Relaxed structures from a DFT study of the aqueous equilibrium [Zr(OH)2(H2O)6]²⁺ + C4H6O6 ⇌ [Zr(C4H4O6)(H2O)6]²⁺ + 2 H2O; ligand, in any protonation state: L-tartrate

They can include metastable forms and fragments. Learned potentials proposed many of the starting structures.

A dissolved species (4 C, 16 H, 12 O and 1 Zr atoms, charge +2, singlet), relaxed in B3LYP-D4 in a continuum of water:
33
pbc="F F F"
Zr 0.286 -0.282 -1.051
O -1.856 -0.089 -0.769
C -2.327 0.733 0.118
O -3.519 0.905 0.355
C -1.216 1.484 0.873
O 0.009 1.171 0.282
C -1.22 1.086 2.359
O -1.141 -0.33 2.493
C -0.019 1.745 3.046
O 0.901 0.912 3.514
O 0.1 2.949 3.146
H -1.419 2.567 0.813
H -2.135 1.471 2.834
O 1.924 1.084 -1.871
O 1.808 -1.729 -1.985
O 2.159 -0.325 0.359
O -0.764 -1.972 -2.224
O -0.178 -1.854 0.491
O -0.474 0.793 -2.894
H -1.756 -0.642 3.175
H 0.603 -0.009 3.35
H 2.15 1.135 -2.815
H 2.763 1.013 -1.384
H 2.764 -1.579 -1.912
H 1.67 -2.691 -1.968
H 1.958 0.037 1.239
H 2.619 -1.168 0.504
H -1.732 -1.926 -2.146
H -0.572 -2.03 -3.176
H 0.555 -2.429 0.768
H -0.532 -1.424 1.312
H -1.412 0.641 -3.1
H 0.005 0.754 -3.74

A dissolved species (4 C, 18 H, 13 O and 1 Zr atoms, charge +2, singlet), relaxed in B3LYP-D4 in a continuum of water:
36
pbc="F F F"
Zr 0.041 0.127 -1.608
O 0.657 -0.237 0.403
C 1.532 0.064 1.295
O 2.709 0.357 1.054
C 1.005 0.037 2.741
O 0.847 -1.299 3.207
C -0.377 0.708 2.821
O -0.242 2.008 2.289
C -1.509 -0.046 2.101
O -1.535 -1.365 2.179
O -2.396 0.558 1.519
H 1.704 0.592 3.381
H -0.669 0.742 3.886
O 2.166 1.001 -1.488
O -0.181 2.116 -0.508
O -2.151 0.43 -1.183
O -0.982 -1.019 -3.325
O -0.882 -1.992 -0.894
O 1.502 -1.431 -2.362
O 0.046 1.344 -3.172
H -1.341 -0.479 -4.048
H -0.951 2.578 2.625
H -0.283 2.129 0.475
H 1.165 -2.26 -2.741
H 0.538 2.178 -3.174
H -0.229 -2.71 -0.847
H 1.693 -1.776 3.192
H -2.372 0.523 -0.224
H 2.632 0.76 -0.645
H -1.249 -1.931 0.007
H -2.768 -0.229 -1.544
H -0.698 -1.698 2.601
H -1.641 -1.699 -3.109
H 2.774 0.83 -2.225
H -0.818 2.75 -0.873
H 2.265 -1.66 -1.806

A dissolved species (4 C, 16 H, 12 O and 1 Zr atoms, charge +2, singlet), relaxed in B3LYP-D4 in a continuum of water:
33
pbc="F F F"
Zr -0.283 -0.625 1.319
O 1.399 3.507 -1.683
C 1.15 2.635 -0.87
O 1.845 2.541 0.246
C 0.004 1.638 -1.125
O -0.283 0.811 -0.054
C 0.339 0.83 -2.397
O 1.457 0.008 -2.131
C -0.902 0.078 -2.875
O -1.893 0.653 -3.27
O -0.79 -1.253 -2.839
H -0.867 2.271 -1.368
H 0.568 1.549 -3.2
O 0.109 -2.012 2.627
O -0.902 0.911 2.935
O 1.593 -1.304 0.194
O -2.565 -0.726 1.471
O 1.666 0.578 2.141
O -1.072 -2.17 -0.173
H 0.618 -2.648 3.143
H -1.521 1.617 2.676
H -0.803 -3.091 -0.014
H 1.82 -0.35 -2.956
H 2.497 0.073 2.118
H -3.025 -0.506 2.299
H 1.615 -0.92 -0.725
H -3.013 -1.498 1.085
H -1.59 -1.658 -3.228
H -0.87 -1.976 -1.114
H 1.584 0.951 3.035
H 1.735 -2.261 0.113
H -1.221 0.564 3.786
H 1.602 1.784 0.836

A dissolved species (4 C, 16 H, 12 O and 1 Zr atoms, charge +2, singlet), relaxed in B3LYP-D4 in a continuum of water:
33
pbc="F F F"
Zr -0.309 0.17 -1.08
O -1.963 0.225 0.289
C -1.778 0.546 1.534
O -2.658 0.579 2.389
C -0.31 0.888 1.844
O 0.415 0.855 0.652
C 0.269 -0.102 2.87
O 0.126 -1.442 2.41
C 1.752 0.217 3.091
O 2.602 -0.742 2.754
O 2.133 1.281 3.535
H -0.277 1.893 2.298
H -0.249 0.035 3.831
O 1.929 -0.4 -1.159
O -1.86 1.523 -2.054
O 0.237 -0.136 -3.284
O -1.867 -1.212 -2.093
O -0.197 -1.913 -0.204
O 0.764 2.107 -1.696
H -0.245 -2.006 3.106
H 2.092 -1.518 2.435
H 2.202 -1.127 -1.743
H 2.317 -0.587 -0.287
H -1.618 2.184 -2.724
H -2.513 1.939 -1.466
H -0.147 -0.863 -3.801
H 1.091 0.095 -3.683
H -2.225 -1.916 -1.528
H -2.63 -0.768 -2.501
H -0.048 -1.87 0.778
H 0.475 -2.514 -0.566
H 1.648 2.231 -1.31
H 0.841 2.347 -2.635

A dissolved species with 12 outer waters (4 C, 40 H, 24 O and 1 Zr atoms, charge +2, singlet), relaxed in B3LYP-D4 in a continuum of water:
69
pbc="F F F"
Zr -0.504 0.535 -0.504
O -2.153 0.742 0.948
C -1.9 1.087 2.165
O -2.755 1.217 3.047
C -0.407 1.307 2.433
O 0.293 1.16 1.239
C 0.089 0.314 3.503
O -0.074 -1.033 3.098
C 1.568 0.571 3.792
O 2.356 -0.492 3.644
O 2.012 1.651 4.123
H -0.284 2.324 2.846
H -0.459 0.507 4.439
O 1.617 -0.385 -0.733
O -1.84 2.085 -1.363
O -0.157 0.086 -2.745
O -2.265 -0.713 -1.383
O -0.588 -1.528 0.523
O 0.783 2.243 -1.12
H -0.79 -1.479 3.647
H 1.777 -1.25 3.394
H 1.594 -1.357 -0.896
H 2.288 -0.234 -0.007
H -1.68 2.454 -2.283
H -2.816 2.009 -1.209
H -0.378 -0.842 -3.004
H 0.754 0.243 -3.084
H -2.816 -1.218 -0.73
H -2.881 -0.226 -1.952
H -0.298 -1.438 1.472
H -0.033 -2.222 0.088
H 1.634 2.396 -0.615
H 0.951 2.51 -2.058
O 0.974 -3.003 -1.094
H 0.396 -3.051 -1.891
H 1.407 -3.863 -0.996
O 3.012 2.663 0.255
H 3.74 2.989 -0.295
H 3.301 1.773 0.57
O -2.003 -2.114 4.504
H -2.835 -1.868 4.017
H -1.985 -3.083 4.515
O -4.154 -1.234 3.076
H -3.937 -1.59 2.186
H -3.845 -0.304 3.043
O 1.392 2.88 -3.7
H 1.955 2.076 -3.757
H 1.985 3.64 -3.806
O -1.365 3.096 -3.764
H -0.391 3.009 -3.876
H -1.753 2.561 -4.473
O 2.549 0.437 -3.264
H 2.528 0.148 -2.326
H 2.989 -0.273 -3.757
O -0.843 -2.542 -3.084
H -1.112 -3.002 -3.894
H -1.663 -2.344 -2.595
O 5.86 -1.083 0.143
H 5.738 -2.011 -0.115
H 6.206 -0.653 -0.655
O -3.282 -2.223 0.604
H -3.539 -3.131 0.377
H -2.315 -2.252 0.771
O 3.555 0.085 1.011
H 4.395 -0.349 0.717
H 3.404 -0.186 1.934
O -4.349 1.648 -0.434
H -3.796 1.173 0.224
H -4.855 0.955 -0.885

A dissolved species with 12 outer waters (4 C, 40 H, 24 O and 1 Zr atoms, charge +2, singlet), relaxed in B3LYP-D4 in a continuum of water:
69
pbc="F F F"
Zr -0.489 0.358 0.08
O -2.107 -0.184 1.419
C -1.994 -0.086 2.693
O -2.891 -0.38 3.495
C -0.622 0.441 3.142
O 0.133 0.735 2.006
C 0.081 -0.593 4.04
O 0.32 -1.766 3.284
C 1.365 0.016 4.611
O 2.515 -0.312 4.06
O 1.32 0.795 5.55
H -0.795 1.345 3.753
H -0.575 -0.802 4.899
O 1.742 0.077 -0.162
O -2.211 1.653 -0.444
O -0.015 0.712 -2.127
O -1.833 -1.031 -1.189
O -0.086 -1.839 0.603
O 0.266 2.493 -0.01
H 0.452 -2.526 3.87
H 2.459 -0.872 3.233
H 2.024 -0.436 -0.969
H 2.207 -0.357 0.596
H -2.187 2.281 -1.222
H -3.142 1.299 -0.359
H -0.043 -0.091 -2.698
H 0.835 1.176 -2.351
H -2.398 -1.703 -0.691
H -2.45 -0.544 -1.758
H 0.065 -1.923 1.575
H 0.675 -2.322 0.194
H 1.035 2.689 0.578
H 0.35 3.046 -0.828
O 2.075 2.598 2.024
H 2.936 2.201 1.826
H 1.474 1.831 2.2
O -4.876 -1.204 1.747
H -4.26 -0.931 2.472
H -5.704 -1.472 2.173
O -2.154 3.37 -2.475
H -1.203 3.622 -2.537
H -2.36 2.942 -3.32
O -3.417 -2.763 0
H -3.966 -2.276 0.661
H -2.928 -3.424 0.514
O -0.097 -1.786 -3.269
H -0.816 -1.917 -2.618
H -0.461 -2.026 -4.135
O 3.025 -1.422 1.725
H 2.792 -2.223 1.201
H 3.991 -1.351 1.681
O 2.147 -3.18 -0.177
H 2.446 -2.74 -1.006
H 2.156 -4.134 -0.345
O 2.463 -1.473 -2.267
H 1.611 -1.641 -2.725
H 3.026 -1.006 -2.923
O 3.796 0.101 -4.159
H 3.581 -0.095 -5.085
H 4.759 0.22 -4.142
O -4.726 0.783 -0.197
H -5.076 0.403 -1.016
H -4.828 0.073 0.481
O 0.521 3.967 -2.283
H 1.235 3.424 -2.684
H 0.863 4.871 -2.219
O 2.314 1.959 -2.745
H 2.842 1.376 -3.339
H 2.81 1.973 -1.91
